Relaxed point defects in Ba3AgTeClO6 (P21/m)

Each is one defect in a periodic cell, named by the atoms that it adds and removes. Nearby atoms may have rearranged, and its site needn't be the most stable one. Unless it was free, the lattice is the bulk crystal's, which may come from another functional.

One O vacancy (Ag8Ba24Cl8O47Te8, charge +2), loosely relaxed in r2SCAN:
95
Lattice="12.096 0 -0.0487 2.9683 0 12.3392 6.048 -11.9743 -0.0243" pbc="T T T"
Cl 9.053 -7.475 0.976
Cl 15.016 -7.455 0.954
Cl 3.008 -1.507 0.998
Cl 8.96 -1.527 0.978
O 12.035 -10.48 2.045
Ba 14.823 -10.477 2.041
Ba 5.993 -7.231 1.999
O 6.047 -4.452 2.049
O 12.105 -4.532 2.022
Ba 12.036 -1.754 1.965
Ba 9.267 -10.476 2.084
Ba 12.05 -7.434 2.214
Ba 8.998 -4.488 2.23
Ba 6.003 -1.546 2.242
Ba 2.953 -4.492 2.252
O 16.782 -11.801 3.309
O 16.785 -9.157 3.321
O 7.305 -11.8 3.405
O 7.309 -9.159 3.425
Te 18.086 -10.481 3.769
O 13.424 -11.856 3.949
O 13.427 -9.095 3.945
O 4.622 -5.876 3.9
O 10.668 -5.865 3.946
O 10.668 -3.109 3.867
O 10.689 -11.852 4.02
Te 12.061 -10.475 4.008
O 10.692 -9.099 4.013
O 7.352 -5.881 3.98
O 13.42 -5.853 4.043
Te 5.989 -4.486 4.008
Te 12.038 -4.493 3.982
O 4.613 -3.119 3.977
O 13.398 -3.093 3.954
Ag 8.939 -7.566 4.138
Ag 15.151 -7.558 4.101
O 7.365 -3.122 4.063
Ag 9.106 -1.421 4.129
Ag 2.892 -1.413 4.152
O 18.062 -10.492 5.614
O 12.106 -10.472 5.913
O 5.921 -4.552 5.914
O 11.965 -4.426 5.888
Ba 15.087 -4.494 6.147
Ba 12.057 -7.442 6.154
Ba 9.039 -4.485 6.172
Ba 12.07 -1.639 6.237
Ba 6.007 -1.541 6.179
Ba 9.214 -10.477 6.263
Ba 14.951 -10.477 6.257
Ba 6.019 -7.342 6.262
O 15.244 -7.583 6.421
O 9.127 -7.444 6.445
O 9.202 -1.392 6.446
O 3.064 -1.53 6.468
Ag 18.12 -10.479 8.052
O 13.772 -6.124 8.233
Ag 12.085 -4.527 8.25
O 7.723 -2.86 8.249
Ag 12.086 -10.478 8.289
O 7.671 -8.854 8.284
O 13.757 -8.878 8.331
Te 15.133 -7.504 8.336
O 7.687 -6.1 8.347
Ag 6.039 -4.457 8.278
O 13.734 -2.886 8.323
O 13.717 -0.131 8.271
O 10.409 -8.875 8.378
Te 9.05 -7.482 8.363
O 16.515 -6.135 8.352
O 10.465 -2.846 8.378
Te 3 -1.501 8.387
Te 9.084 -1.479 8.359
O 4.359 -0.106 8.398
O 7.707 -0.106 8.355
O 16.489 -8.89 8.459
O 10.429 -6.121 8.451
O 4.38 -2.86 8.461
O 10.439 -0.091 8.493
Ba 9.015 -10.478 10.087
Ba 12.114 -7.482 10.109
Ba 18.156 -7.49 10.108
Ba 9.058 -4.457 10.138
Ba 15.107 -4.523 10.112
Ba 6.064 -1.503 10.13
Ba 12.108 -1.497 10.135
Ba 15.12 -10.477 10.169
O 8.98 -7.532 10.314
O 15.044 -7.435 10.28
O 8.989 -1.551 10.303
O 15.037 -1.458 10.289
Cl 12.024 -10.48 11.292
Cl 18.182 -10.479 11.266
Cl 12.098 -4.501 11.337
Cl 6.049 -4.485 11.359

One O vacancy (Ag8Ba24Cl8O47Te8, charge +1, atomic moments summing to 0.7 μB), loosely relaxed in r2SCAN:
95
Lattice="12.096 0 -0.0487 2.9683 0 12.3392 6.048 -11.9743 -0.0243" pbc="T T T"
Cl 15.03 -7.46 0.946
Cl 9.037 -7.474 0.961
Cl 2.994 -1.51 0.984
Cl 8.972 -1.522 0.969
O 12.028 -10.48 2.029
O 12.108 -4.549 2.017
O 6.053 -4.437 2.043
Ba 9.205 -10.475 2.142
Ba 14.881 -10.478 2.105
Ba 5.998 -7.28 2.103
Ba 12.039 -1.711 2.067
Ba 12.049 -7.474 2.186
Ba 2.945 -4.488 2.239
Ba 8.991 -4.491 2.218
Ba 6.001 -1.506 2.215
O 16.709 -11.883 3.496
O 16.711 -9.077 3.518
O 7.386 -11.891 3.571
O 7.391 -9.074 3.608
Te 18.095 -10.483 3.701
O 13.419 -9.098 3.947
O 10.67 -5.906 3.917
O 4.614 -5.828 3.913
O 10.659 -3.159 3.884
O 4.614 -3.081 3.946
O 13.418 -11.853 3.952
O 10.693 -11.849 4.012
Te 12.058 -10.476 3.995
O 10.694 -9.103 4.006
O 13.413 -5.893 4.025
O 7.351 -5.835 4.007
Te 5.986 -4.451 4.001
Te 12.034 -4.53 3.975
O 7.358 -3.082 4.049
O 13.398 -3.143 3.98
Ag 8.972 -7.522 4.128
Ag 15.123 -7.52 4.101
Ag 2.92 -1.455 4.145
Ag 9.075 -1.461 4.128
O 18.079 -10.504 5.57
O 12.099 -10.472 5.904
O 5.905 -4.498 5.908
O 11.952 -4.484 5.882
Ba 12.058 -7.473 6.146
Ba 15.087 -4.497 6.149
Ba 9.132 -10.474 6.186
Ba 15.013 -10.478 6.176
Ba 6.025 -7.396 6.181
Ba 9.039 -4.479 6.174
Ba 12.072 -1.585 6.154
Ba 6.007 -1.509 6.172
O 15.252 -7.589 6.424
O 9.135 -7.403 6.442
O 9.21 -1.387 6.449
O 3.07 -1.559 6.463
Ag 18.112 -10.478 7.984
O 13.771 -6.128 8.229
Ag 12.086 -4.521 8.23
O 7.722 -2.854 8.245
O 13.716 -0.133 8.244
Ag 12.085 -10.478 8.259
O 10.412 -8.866 8.35
O 13.764 -8.883 8.329
O 7.671 -8.847 8.253
Te 15.136 -7.507 8.333
O 16.514 -6.137 8.349
Ag 6.04 -4.462 8.255
O 13.734 -2.886 8.325
Te 9.052 -7.476 8.351
O 7.689 -6.094 8.354
O 10.463 -2.845 8.376
Te 3.001 -1.503 8.374
Te 9.086 -1.475 8.357
O 4.361 -0.112 8.371
O 7.715 -0.1 8.352
O 16.496 -8.889 8.468
O 10.428 -6.113 8.471
O 4.379 -2.865 8.472
O 10.447 -0.094 8.502
Ba 9.017 -10.476 10.058
Ba 12.115 -7.488 10.095
Ba 18.164 -7.493 10.092
Ba 9.058 -4.452 10.135
Ba 15.107 -4.524 10.104
Ba 6.062 -1.496 10.116
Ba 12.116 -1.493 10.119
Ba 15.119 -10.477 10.158
O 8.975 -7.555 10.298
O 15.043 -7.432 10.279
O 8.986 -1.553 10.303
O 15.032 -1.437 10.273
Cl 12.025 -10.478 11.304
Cl 18.185 -10.479 11.288
Cl 6.048 -4.484 11.344
Cl 12.099 -4.5 11.323

One Cl vacancy (Ag8Ba24Cl7O48Te8, charge +1), relaxed in r2SCAN:
95
Lattice="12.096 0 -0.0487 2.9683 0 12.3392 6.048 -11.9743 -0.0243" pbc="T T T"
Cl 15.09 -7.676 0.824
Cl 9.04 -1.312 0.851
Cl 9.036 -7.475 0.956
Cl 2.988 -1.513 0.981
O 12.231 -10.475 1.94
O 12.186 -4.506 1.945
O 6.005 -10.482 2.004
O 6.14 -4.473 1.967
Ba 8.989 -10.481 2.142
Ba 6.024 -7.504 2.138
Ba 12.077 -7.483 2.105
Ba 8.979 -4.47 2.147
Ba 6.028 -1.51 2.125
Ba 12.071 -1.486 2.116
Ba 2.929 -4.517 2.173
Ba 15.064 -10.48 2.267
O 10.691 -11.861 3.749
O 10.69 -9.105 3.762
O 4.626 -5.886 3.764
O 10.66 -5.86 3.784
O 4.612 -3.131 3.812
O 10.674 -3.103 3.75
O 16.737 -11.863 3.895
Te 12.049 -10.483 3.892
Te 18.099 -10.481 3.914
O 7.376 -9.107 3.95
O 16.738 -9.099 3.892
Te 5.985 -4.497 3.913
Te 12.033 -4.491 3.891
O 7.375 -11.855 3.952
O 13.42 -11.864 3.996
O 13.419 -9.102 4.007
O 7.359 -5.868 3.993
O 13.396 -5.879 3.987
O 7.348 -3.108 4.017
O 13.407 -3.119 3.979
Ag 9.044 -7.488 4.071
Ag 2.996 -1.5 4.095
Ag 15.08 -7.458 4.166
Ag 9.032 -1.529 4.188
O 11.863 -10.493 5.798
O 18.092 -10.481 5.833
O 5.815 -4.529 5.821
O 11.862 -4.473 5.799
Ba 9.011 -10.481 6.127
Ba 15.102 -10.481 6.145
Ba 6.057 -7.475 6.104
Ba 12.045 -7.496 6.093
Ba 9.042 -4.516 6.141
Ba 15.092 -4.471 6.117
Ba 5.996 -1.489 6.119
Ba 12.107 -1.511 6.08
O 9.127 -7.494 6.427
O 15.373 -7.688 6.475
O 3.083 -1.496 6.451
O 9.327 -1.309 6.501
Ag 12.09 -10.479 8.111
O 13.765 -6.144 8.116
Ag 6.043 -4.473 8.149
Ag 12.089 -4.511 8.125
O 7.726 -2.852 8.149
Ag 18.087 -10.48 8.181
O 7.688 -8.879 8.319
Te 9.066 -7.49 8.34
O 7.695 -6.108 8.302
O 13.751 -2.886 8.28
O 13.736 -0.115 8.292
O 10.431 -8.866 8.398
O 13.764 -8.893 8.351
Te 15.129 -7.508 8.362
O 10.426 -6.108 8.399
O 16.498 -6.13 8.408
O 4.386 -2.875 8.422
O 10.457 -2.851 8.443
Te 3.021 -1.499 8.364
Te 9.083 -1.479 8.389
O 4.384 -0.118 8.419
O 7.714 -0.101 8.369
O 16.482 -8.893 8.674
O 10.434 -0.089 8.695
Ba 18.2 -7.415 10.035
Ba 9.087 -10.48 10.075
Ba 12.102 -7.474 10.088
Ba 9.048 -4.476 10.13
Ba 15.099 -4.509 10.105
Ba 12.156 -1.569 10.061
Ba 6.055 -1.51 10.112
Ba 14.992 -10.481 10.194
O 8.986 -7.5 10.289
O 14.924 -7.352 10.298
O 8.876 -1.625 10.326
O 15.039 -1.484 10.264
Cl 12.018 -10.481 11.296
Cl 6.035 -4.502 11.326
Cl 12.084 -4.48 11.299

One Ag vacancy (Ag7Ba24Cl8O48Te8, charge -1), relaxed in r2SCAN:
95
Lattice="12.096 0 -0.0487 2.9683 0 12.3392 6.048 -11.9743 -0.0243" pbc="T T T"
Cl 15.089 -7.494 0.946
Cl 9.008 -7.479 0.958
Cl 2.962 -1.502 0.982
Cl 9.04 -1.484 0.97
O 12.229 -10.476 1.949
O 12.174 -4.459 1.943
O 6.044 -10.479 2.004
O 6.129 -4.518 1.965
Ba 8.981 -10.476 2.15
Ba 12.071 -7.498 2.097
Ba 6.024 -1.484 2.118
Ba 15.047 -10.477 2.197
Ba 6.01 -7.478 2.174
Ba 2.916 -4.493 2.182
Ba 8.965 -4.487 2.156
Ba 12.059 -1.501 2.151
O 10.673 -11.859 3.721
O 10.673 -9.097 3.725
O 10.66 -5.876 3.732
O 4.599 -5.85 3.811
O 4.613 -3.103 3.754
O 10.647 -3.129 3.792
O 16.737 -11.856 3.875
Te 12.026 -10.478 3.899
Te 18.106 -10.476 3.906
O 16.737 -9.097 3.869
Te 5.971 -4.483 3.92
Te 12.019 -4.496 3.897
O 7.379 -11.856 3.958
O 13.392 -11.859 4.011
O 7.378 -9.094 3.954
O 13.392 -9.096 4.015
O 7.337 -5.86 4.031
O 13.389 -5.875 3.95
O 7.341 -3.103 3.977
O 13.385 -3.118 4.009
Ag 9.037 -7.481 4.134
Ag 15.073 -7.485 4.094
Ag 9.023 -1.495 4.116
Ag 2.989 -1.498 4.155
O 11.791 -10.48 5.796
O 18.073 -10.474 5.81
O 11.855 -4.556 5.802
O 5.804 -4.426 5.824
Ba 12.08 -7.512 6.11
Ba 15.08 -4.486 6.129
Ba 6.03 -1.47 6.132
Ba 8.925 -10.478 6.226
Ba 15.258 -10.478 6.215
Ba 6.027 -7.6 6.223
Ba 9.031 -4.495 6.152
Ba 12.073 -1.384 6.195
O 15.226 -7.389 6.417
O 9.172 -1.602 6.441
O 9.248 -7.475 6.453
O 3.194 -1.515 6.476
Ag 12.084 -10.478 8.118
Ag 12.078 -4.483 8.129
O 13.745 -8.847 8.225
Ag 6.03 -4.5 8.151
O 7.693 -0.14 8.245
O 13.764 -0.141 8.249
O 7.717 -8.842 8.274
O 16.479 -8.849 8.334
Te 15.127 -7.478 8.331
O 7.724 -6.091 8.279
O 13.758 -6.095 8.322
O 13.767 -2.892 8.258
Te 9.081 -7.484 8.366
O 7.709 -2.89 8.353
Te 3.031 -1.5 8.389
Te 9.077 -1.505 8.354
O 10.429 -0.135 8.35
O 10.447 -8.86 8.487
O 10.452 -6.109 8.485
O 16.492 -6.103 8.469
O 4.4 -2.875 8.511
O 10.441 -2.879 8.495
O 4.398 -0.125 8.504
Ba 18.171 -7.557 10.04
Ba 8.991 -10.48 10.105
Ba 15.161 -10.48 10.056
Ba 12.134 -7.488 10.1
Ba 15.096 -4.478 10.132
Ba 6.084 -1.495 10.124
Ba 12.12 -1.428 10.061
Ba 9.051 -4.506 10.16
O 8.942 -7.469 10.319
O 15.021 -7.545 10.283
O 14.99 -1.508 10.294
O 8.972 -1.429 10.307
Cl 12.097 -10.478 11.299
Cl 18.127 -10.477 11.331
Cl 6.043 -4.511 11.33
Cl 12.09 -4.468 11.304

One Ba vacancy (Ag8Ba23Cl8O48Te8, charge -2), loosely relaxed in r2SCAN:
95
Lattice="12.096 0 -0.0487 2.9683 0 12.3392 6.048 -11.9743 -0.0243" pbc="T T T"
Cl 9.021 -7.486 0.974
Cl 15.083 -7.483 0.952
Cl 2.976 -1.494 0.998
Cl 9.034 -1.496 0.976
O 6.116 -4.483 1.929
O 12.163 -4.497 1.903
O 12.192 -10.481 1.986
O 6.108 -10.469 2.085
Ba 12.074 -7.509 2.114
Ba 8.974 -4.49 2.14
Ba 6.026 -1.471 2.14
Ba 12.06 -1.439 2.126
Ba 8.967 -10.477 2.221
Ba 15.057 -10.475 2.188
Ba 6.011 -7.543 2.155
Ba 2.926 -4.487 2.164
O 10.668 -5.865 3.742
O 10.66 -3.11 3.735
O 10.693 -11.858 3.813
O 10.692 -9.097 3.807
O 4.61 -5.869 3.759
O 4.622 -3.114 3.766
O 16.721 -11.856 3.853
Te 12.049 -10.476 3.941
O 16.723 -9.098 3.865
O 7.342 -5.877 3.941
O 13.399 -5.862 3.933
Te 5.978 -4.495 3.88
Te 12.026 -4.485 3.855
O 13.39 -3.104 3.915
O 13.417 -11.856 4.007
Te 18.088 -10.477 3.976
O 13.415 -9.094 4.001
O 7.352 -3.118 3.961
O 7.352 -11.863 4.061
O 7.356 -9.094 4.075
Ag 9.034 -7.499 4.1
Ag 15.075 -7.473 4.131
Ag 2.986 -1.48 4.126
Ag 9.028 -1.506 4.155
O 11.906 -10.473 5.849
O 5.838 -4.505 5.79
O 11.889 -4.478 5.765
O 17.958 -10.486 5.881
Ba 12.053 -7.49 6.149
Ba 15.072 -4.519 6.128
Ba 12.081 -1.506 6.127
Ba 15.101 -10.477 6.226
Ba 6.033 -7.475 6.15
Ba 9.026 -4.461 6.151
Ba 6.002 -1.493 6.17
Ba 9.067 -10.475 6.402
O 9.211 -7.261 6.374
O 3.152 -1.729 6.4
O 15.291 -7.52 6.455
O 9.241 -1.467 6.478
O 7.643 -8.669 8.092
Ag 12.073 -4.475 8.143
O 13.696 -0.308 8.07
O 10.466 -8.721 8.235
O 7.745 -5.958 8.229
Ag 6.026 -4.509 8.168
O 13.782 -3.019 8.215
Ag 11.963 -10.479 8.321
Ag 18.283 -10.477 8.275
O 13.733 -8.899 8.253
Te 9.081 -7.389 8.29
O 13.763 -6.152 8.267
O 7.711 -2.83 8.293
Te 3.031 -1.595 8.316
O 4.424 -0.269 8.251
O 7.686 -0.084 8.276
Te 15.121 -7.534 8.371
O 10.464 -6.009 8.415
O 4.408 -2.98 8.437
Te 9.072 -1.449 8.395
O 16.475 -8.922 8.476
O 16.508 -6.187 8.504
O 10.458 -2.796 8.528
O 10.428 -0.061 8.495
Ba 18.277 -7.562 10.076
Ba 12.028 -7.541 10.087
Ba 15.096 -4.536 10.117
Ba 9.05 -4.447 10.141
Ba 5.978 -1.443 10.109
Ba 12.229 -1.419 10.099
Ba 15.083 -10.479 10.191
O 8.96 -7.306 10.213
O 15.014 -1.672 10.19
O 14.941 -7.546 10.318
O 8.894 -1.432 10.341
Cl 18.037 -10.477 11.339
Cl 6.039 -4.496 11.321
Cl 12.088 -4.486 11.297
Cl 12.148 -10.479 11.357

One interstitial O atom (Ag8Ba24Cl8O49Te8, charge -2), loosely relaxed in r2SCAN:
97
Lattice="12.096 0 -0.0487 2.9683 0 12.3392 6.048 -11.9743 -0.0243" pbc="T T T"
O 10.852 -3.068 -0.015
Cl 15.097 -7.449 0.932
Cl 9.119 -7.475 0.951
Cl 3.023 -1.483 0.98
Cl 8.67 -1.261 1.056
Ba 11.968 -1.604 1.631
Ba 9.29 -4.29 1.799
O 6.246 -10.345 1.943
O 12.063 -10.527 1.99
O 6.148 -4.44 2.007
Ba 15.011 -10.406 2.14
O 12.435 -4.727 2.084
Ba 9.011 -10.474 2.192
Ba 6.079 -7.451 2.154
Ba 12.096 -7.438 2.194
Ba 3.026 -4.467 2.219
Ba 5.943 -1.484 2.228
O 16.765 -11.853 3.533
O 10.9 -3.016 3.602
O 16.73 -9.09 3.726
Te 18.094 -10.487 3.827
O 4.646 -5.843 3.826
O 10.613 -5.733 3.811
Te 12.048 -10.461 3.942
O 10.692 -9.066 3.857
O 13.433 -9.097 3.893
Te 6.058 -4.485 3.944
O 4.696 -3.09 3.911
O 13.399 -11.851 4.019
O 7.421 -11.79 4.024
O 10.649 -11.814 3.975
Ag 9.053 -7.436 3.991
O 7.346 -5.915 4.03
Te 12.101 -4.497 3.974
O 7.341 -9.076 4.088
Ag 15.104 -7.452 4.134
O 13.604 -3.295 4.106
O 7.441 -3.123 4.069
Ag 2.936 -1.504 4.127
Ag 9.157 -1.519 4.182
O 13.302 -5.999 4.313
O 17.826 -10.551 5.734
O 12.018 -10.356 5.848
O 11.751 -4.31 5.846
O 5.888 -4.533 5.861
Ba 9.066 -10.435 6.088
Ba 6.039 -7.51 6.111
Ba 9.003 -4.549 6.071
Ba 6.019 -1.513 6.115
Ba 12.159 -1.497 6.083
Ba 15.037 -10.435 6.151
Ba 12.023 -7.517 6.175
Ba 15.139 -4.558 6.21
O 9.041 -7.538 6.363
O 15.287 -7.534 6.48
O 3.198 -1.818 6.455
O 9.439 -1.215 6.508
O 7.728 -2.779 8.038
O 13.875 -0.081 7.998
Ag 18.064 -10.591 8.081
Ag 12.101 -4.477 8.148
Ag 12.092 -10.5 8.189
O 7.618 -6.12 8.231
Ag 5.967 -4.454 8.186
O 4.518 -0.207 8.197
O 7.604 -8.868 8.263
O 10.358 -8.894 8.333
O 13.733 -8.893 8.276
Te 8.995 -7.503 8.274
O 13.671 -6.169 8.252
O 10.371 -6.149 8.279
Te 3.069 -1.505 8.336
Te 15.089 -7.489 8.395
Te 9.15 -1.472 8.396
O 7.823 -0.043 8.37
O 16.448 -8.882 8.541
O 16.435 -6.123 8.52
O 10.447 -2.889 8.457
O 13.756 -2.827 8.451
O 4.363 -2.912 8.681
O 10.518 -0.177 8.839
Ba 9.012 -10.48 10.022
Ba 12.032 -7.536 10.039
Ba 8.904 -4.485 10.003
Ba 18.148 -7.479 10.066
Ba 6.081 -1.476 10.094
Ba 15.104 -10.464 10.216
O 8.94 -7.491 10.221
O 15.091 -1.158 10.189
O 14.889 -7.52 10.338
O 8.801 -1.696 10.309
Ba 12.3 -1.693 10.401
Ba 14.942 -4.378 10.474
Cl 11.629 -4.747 11.138
Cl 12.013 -10.484 11.299
Cl 18.215 -10.464 11.294
Cl 6.011 -4.478 11.344

One interstitial Cl atom (Ag8Ba24Cl9O48Te8, charge -1), loosely relaxed in r2SCAN:
97
Lattice="12.096 0 -0.0487 2.9683 0 12.3392 6.048 -11.9743 -0.0243" pbc="T T T"
Cl 11.304 -3.094 0.014
Cl 15.056 -7.459 0.933
Cl 9.093 -7.502 0.958
Cl 2.985 -1.461 0.986
Cl 8.775 -1.347 1.059
O 6.144 -10.529 2.01
O 12.073 -10.516 1.968
O 6.101 -4.424 1.961
Ba 15.03 -10.444 2.145
Ba 6.035 -7.41 2.083
Ba 9.064 -4.425 2.067
Ba 8.995 -10.452 2.188
Ba 12.066 -7.475 2.181
O 12.4 -4.875 2.174
Ba 2.938 -4.456 2.189
Ba 5.956 -1.483 2.156
Ba 12.106 -1.364 2.214
O 16.731 -8.999 3.648
O 10.748 -3.125 3.612
O 4.638 -5.83 3.802
O 10.645 -11.827 3.91
O 16.692 -11.745 3.881
Te 12.041 -10.475 3.919
Te 18.072 -10.373 3.903
O 10.679 -9.089 3.864
O 13.419 -9.106 3.903
O 7.357 -9.012 3.922
O 7.377 -5.844 3.92
Te 6.021 -4.463 3.908
O 4.658 -3.085 3.881
O 13.389 -11.866 3.977
O 10.677 -5.838 4.018
Te 12.078 -4.493 4.02
O 7.403 -3.1 3.992
O 13.46 -3.124 3.969
Ag 9.039 -7.44 4.057
Ag 15.066 -7.432 4.108
Ag 2.955 -1.459 4.113
O 7.355 -11.741 4.162
Ag 9.101 -1.523 4.161
O 13.408 -5.855 4.456
O 11.996 -10.416 5.828
O 17.898 -10.223 5.797
O 5.921 -4.515 5.823
O 11.787 -4.17 5.883
Ba 15.056 -10.518 6.126
Ba 9.06 -10.428 6.121
Ba 6.034 -7.453 6.121
Ba 12.041 -7.534 6.148
Ba 9.033 -4.495 6.141
Ba 15.149 -4.519 6.104
Ba 6.022 -1.503 6.11
Ba 12.118 -1.471 6.172
O 15.26 -7.758 6.418
O 9.075 -7.55 6.411
O 3.124 -1.775 6.398
O 9.362 -1.403 6.494
O 13.8 -0.109 8.009
Ag 18.092 -10.545 8.097
O 13.758 -6.191 8.124
Ag 12.101 -4.517 8.143
O 4.46 -0.166 8.123
Ag 12.085 -10.509 8.184
Ag 6.013 -4.484 8.168
O 7.696 -2.84 8.156
O 7.653 -8.867 8.329
Te 15.114 -7.585 8.311
Te 9.03 -7.494 8.323
O 16.517 -6.233 8.275
O 7.657 -6.116 8.263
O 10.404 -6.135 8.33
Te 3.052 -1.494 8.281
O 7.776 -0.09 8.304
O 10.393 -8.88 8.389
O 13.716 -8.925 8.365
O 13.759 -2.849 8.384
Te 9.103 -1.509 8.399
O 4.393 -2.893 8.512
O 10.425 -2.91 8.535
O 16.445 -8.966 8.569
O 10.495 -0.187 8.69
Ba 15.089 -4.61 10.003
Ba 9.031 -10.493 10.056
Ba 12.073 -7.512 10.064
Ba 18.145 -7.508 10.065
Ba 8.938 -4.498 10.104
Ba 6.03 -1.486 10.093
O 15.121 -1.173 10.114
Ba 15.086 -10.542 10.211
Ba 12.23 -1.607 10.231
O 8.966 -7.459 10.272
O 14.989 -7.408 10.252
O 8.808 -1.586 10.332
Cl 11.731 -4.671 11.211
Cl 12.02 -10.479 11.309
Cl 18.188 -10.477 11.282
Cl 5.996 -4.495 11.309

One interstitial Ag atom (Ag9Ba24Cl8O48Te8, charge +1), loosely relaxed in r2SCAN:
97
Lattice="12.096 0 -0.0487 2.9683 0 12.3392 6.048 -11.9743 -0.0243" pbc="T T T"
Ag 6.028 -5.963 -0.01
Cl 9.113 -1.49 0.928
Cl 8.983 -7.536 1.05
Cl 15.161 -7.545 1.025
Cl 2.95 -1.495 0.972
O 6.265 -4.873 1.821
O 12.121 -10.477 1.978
O 12.103 -4.428 1.954
Ba 6.05 -1.375 2.019
O 6.095 -10.445 2.106
Ba 12.053 -7.57 2.107
Ba 2.872 -4.553 2.11
Ba 9.047 -4.542 2.069
Ba 9.031 -10.514 2.211
Ba 15.115 -10.509 2.208
Ba 12.102 -1.566 2.167
Ba 6.075 -7.666 2.459
O 4.69 -3.154 3.342
O 10.642 -5.905 3.741
O 7.378 -3.173 3.667
Te 5.989 -4.495 3.836
O 16.793 -11.958 3.854
O 10.706 -11.866 3.885
O 13.435 -11.856 3.933
Te 12.068 -10.478 3.933
O 10.699 -9.111 3.872
O 13.372 -5.947 3.862
O 4.599 -5.828 3.873
Te 12.03 -4.552 3.905
O 10.67 -3.166 3.933
O 7.442 -11.942 3.973
Te 18.151 -10.595 4.003
O 13.446 -9.108 3.961
O 13.423 -3.197 4.032
Ag 9.003 -1.534 4.024
O 16.761 -9.217 4.067
Ag 15.114 -7.5 4.102
Ag 3.096 -1.644 4.123
O 7.424 -9.195 4.169
O 7.322 -5.865 4.204
Ag 9.064 -7.464 4.393
O 5.761 -4.124 5.693
O 12.016 -10.488 5.849
O 11.931 -4.679 5.814
O 18.109 -10.686 5.902
Ba 9.052 -4.377 6.025
Ba 9.058 -10.6 6.133
Ba 15.101 -10.446 6.14
Ba 12.152 -7.49 6.111
Ba 15.068 -4.469 6.142
Ba 12.09 -1.522 6.101
Ba 6.04 -1.378 6.168
Ba 6.019 -7.545 6.273
O 9.07 -1.303 6.34
O 15.22 -7.279 6.43
O 3.121 -1.466 6.464
O 9.412 -7.904 6.655
O 7.815 -6.101 8.036
Ag 6.057 -4.494 7.995
Ag 12.083 -4.473 8.135
O 7.674 -2.77 8.148
Ag 18.202 -10.418 8.207
Ag 11.967 -10.298 8.186
O 13.763 -8.766 8.231
O 10.441 -2.746 8.173
Te 9.045 -1.372 8.242
O 16.511 -8.807 8.28
Te 15.159 -7.415 8.34
O 13.756 -2.861 8.266
O 13.755 -0.116 8.319
O 7.661 -0.02 8.316
O 13.826 -6.015 8.413
O 4.407 -2.85 8.448
Te 3.033 -1.486 8.379
O 10.406 -0.009 8.363
Te 9.118 -7.476 8.491
O 10.526 -6.161 8.475
O 16.555 -6.067 8.48
O 4.389 -0.093 8.462
O 7.716 -8.784 8.657
O 10.394 -8.81 9.067
Ba 9.048 -4.29 9.833
Ba 12.076 -1.46 10.04
Ba 15.092 -10.407 10.076
Ba 15.145 -4.396 10.148
Ba 6.085 -1.45 10.095
Ba 12.247 -7.414 10.22
Ba 18.13 -7.426 10.181
O 9.028 -1.5 10.187
Ba 9.034 -10.604 10.312
O 15.118 -7.546 10.291
O 15.045 -1.506 10.285
O 8.771 -7.034 10.484
Cl 12.047 -4.417 11.23
Cl 12.158 -10.479 11.343
Cl 18.073 -10.48 11.318
Cl 6.117 -4.43 11.265

One interstitial Ba atom (Ag8Ba25Cl8O48Te8, charge +2), loosely relaxed in r2SCAN:
97
Lattice="12.096 0 -0.0487 2.9683 0 12.3392 6.048 -11.9743 -0.0243" pbc="T T T"
Ba 11.792 -3.329 0.204
Cl 9.206 -1.498 0.912
Cl 9.036 -7.503 0.959
Cl 15.109 -7.517 0.968
Cl 2.899 -1.55 0.981
O 12.536 -4.983 1.898
O 12.077 -10.502 1.98
O 5.994 -4.515 1.988
O 6.118 -10.375 2.136
Ba 12.065 -7.598 2.141
Ba 8.792 -4.579 2.114
Ba 3.112 -4.522 2.139
Ba 6.039 -1.463 2.129
Ba 15.089 -10.475 2.205
Ba 9.063 -10.434 2.246
Ba 6.009 -7.46 2.163
Ba 12.279 -1.023 2.404
O 10.875 -3.147 2.879
O 10.626 -5.743 3.7
O 13.488 -3.137 3.691
Te 12.053 -4.453 3.759
O 10.714 -11.919 3.859
O 13.471 -11.903 3.904
Te 12.076 -10.545 3.931
O 13.426 -9.144 3.932
O 16.729 -8.973 3.852
O 4.655 -3.064 3.896
O 7.398 -3.096 3.874
O 16.764 -11.725 4.029
O 10.69 -9.16 3.957
O 7.338 -5.852 3.97
O 4.604 -5.806 3.984
Te 6.002 -4.452 3.957
Te 18.111 -10.285 4.051
O 7.391 -8.937 4.06
Ag 14.99 -7.414 4.084
Ag 9.292 -1.702 4.084
O 7.425 -11.654 4.216
Ag 9.111 -7.407 4.154
O 13.29 -5.798 4.384
Ag 2.96 -1.505 4.356
O 11.543 -3.861 5.499
O 12.066 -10.562 5.848
O 18.017 -10.236 5.94
O 6.006 -4.386 5.863
Ba 15.155 -4.506 5.956
Ba 15.049 -10.603 6.135
Ba 12.092 -7.693 6.127
Ba 6.063 -1.501 6.103
Ba 9.048 -10.317 6.193
Ba 6.009 -7.422 6.159
Ba 8.913 -4.499 6.209
O 15.235 -7.891 6.341
Ba 12.06 -1.31 6.289
O 9.005 -1.626 6.414
O 9.214 -7.337 6.494
O 3.165 -1.024 6.583
Ag 11.992 -4.582 7.655
O 13.707 -6.235 7.903
O 13.732 -2.816 7.978
O 16.476 -6.242 8.092
Ag 11.961 -10.607 8.194
Te 15.079 -7.628 8.208
Ag 5.984 -4.502 8.203
Ag 18.134 -10.451 8.252
O 13.688 -8.971 8.326
O 7.689 -8.78 8.294
O 4.391 -2.786 8.262
Te 9.039 -1.566 8.337
O 7.657 -0.203 8.326
O 10.4 -0.179 8.283
O 10.419 -8.835 8.429
Te 9.076 -7.426 8.402
O 7.715 -6.036 8.402
O 7.688 -2.95 8.434
O 10.423 -2.923 8.417
Te 2.987 -1.459 8.432
O 16.43 -8.953 8.567
O 10.464 -6.07 8.587
O 13.685 -0.133 8.589
O 4.284 -0.117 8.919
Ba 14.988 -4.648 9.528
Ba 15.045 -10.592 10.128
Ba 12.134 -7.54 10.095
Ba 18.092 -7.472 10.063
O 14.933 -7.317 10.123
Ba 6.086 -1.548 10.146
Ba 11.989 -1.51 10.095
Ba 9.046 -4.496 10.201
Ba 8.987 -10.319 10.271
O 14.896 -1.947 10.32
O 9.061 -1.488 10.301
O 8.956 -7.496 10.351
Cl 18.048 -10.491 11.313
Cl 5.603 -4.481 11.319
Cl 12.242 -4.512 11.269
Cl 12.067 -10.507 11.366
